Relaxed structures: In0.3125Ga0.6875As/In0.8125Al0.1875As0.875Sb0.125 on InP(001)

Each layer is strained to the substrate's lattice, and an alloy is one quasirandom cell.

A superlattice of the two layers (Al5As45Ga15In28Sb3), relaxed in r2SCAN:
96
Lattice="8.3226 0 0 0 8.3226 0 0 0 35.8292" pbc="T T T"
Ga 4.145 4.213 0.683
In 4.141 8.271 0.67
In 0.026 0.01 0.764
In 0.025 4.151 0.757
As 6.133 4.263 2.142
As 2.194 4.169 2.241
As 6.219 8.228 2.231
As 2.11 0.003 2.329
In 6.207 2.104 3.631
Ga 2.102 6.23 3.646
Ga 6.221 6.226 3.609
Ga 2.128 2.1 3.659
As 4.182 6.241 5.009
As 8.302 6.226 4.973
As 0.09 2.093 5.065
As 4.078 2.083 5.137
Ga 4.163 4.2 6.408
Ga 8.321 4.19 6.387
Ga 4.163 8.284 6.411
Ga 8.321 8.291 6.39
As 2.077 4.264 7.713
As 2.088 8.22 7.739
As 6.23 0.002 7.794
As 6.244 4.162 7.768
In 2.097 2.096 9.172
Ga 6.224 2.101 9.169
Ga 2.092 6.225 9.154
Ga 6.227 6.226 9.156
As 0.01 6.24 10.464
As 4.146 6.156 10.549
As 8.221 2.079 10.575
As 4.258 2.18 10.659
In 0.002 4.198 12.081
Ga 4.163 4.203 12.076
In 0.003 8.283 12.079
In 4.158 8.296 12.079
As 6.147 4.272 13.528
As 2.173 4.157 13.574
As 6.243 8.221 13.619
As 2.08 0.009 13.666
Ga 2.091 2.101 15.011
In 6.238 2.106 15.007
Ga 2.099 6.225 14.975
Ga 6.217 6.226 15
As 8.322 6.216 16.314
As 4.156 6.243 16.356
As 0.099 2.099 16.463
As 4.066 2.078 16.452
In 0.004 4.215 17.995
In 4.155 4.186 17.962
In 0.017 8.263 17.963
In 4.138 8.295 17.976
As 2.098 4.26 19.54
As 6.231 8.253 19.544
As 6.222 4.223 19.56
As 2.084 8.233 19.574
In 2.073 2.107 21.022
Al 2.176 6.225 20.961
Al 6.134 6.242 20.951
In 6.244 2.071 21.095
Sb 0 6.215 22.415
As 4.148 6.209 22.412
As 0.036 2.112 22.635
As 4.12 2.099 22.62
In 0.126 0.018 24.148
In 4.055 8.257 24.056
In 4.135 4.211 24.159
In 0.017 4.153 24.251
Sb 6.227 0.012 25.722
As 6.218 4.159 25.746
As 2.098 4.258 25.831
As 2.113 8.212 25.823
In 2.084 2.071 27.3
Al 2.081 6.236 27.29
In 6.239 2.163 27.41
In 6.249 6.169 27.381
As 0.127 6.236 28.794
As 4.039 6.227 28.774
As 0.028 2.081 28.942
As 4.132 2.092 28.909
In 0.041 4.214 30.45
In 4.118 4.196 30.412
In 4.145 8.284 30.388
In 0.018 8.264 30.466
As 2.102 4.233 32.038
As 6.219 4.257 31.962
As 6.198 8.228 32.004
As 2.127 8.251 32.037
Al 2.209 6.232 33.415
Al 6.112 6.22 33.417
In 2.106 2.09 33.538
In 6.214 2.102 33.484
Sb 0.01 6.245 34.817
As 4.148 6.145 34.925
As 8.308 2.077 35.037
As 4.173 2.182 35.129
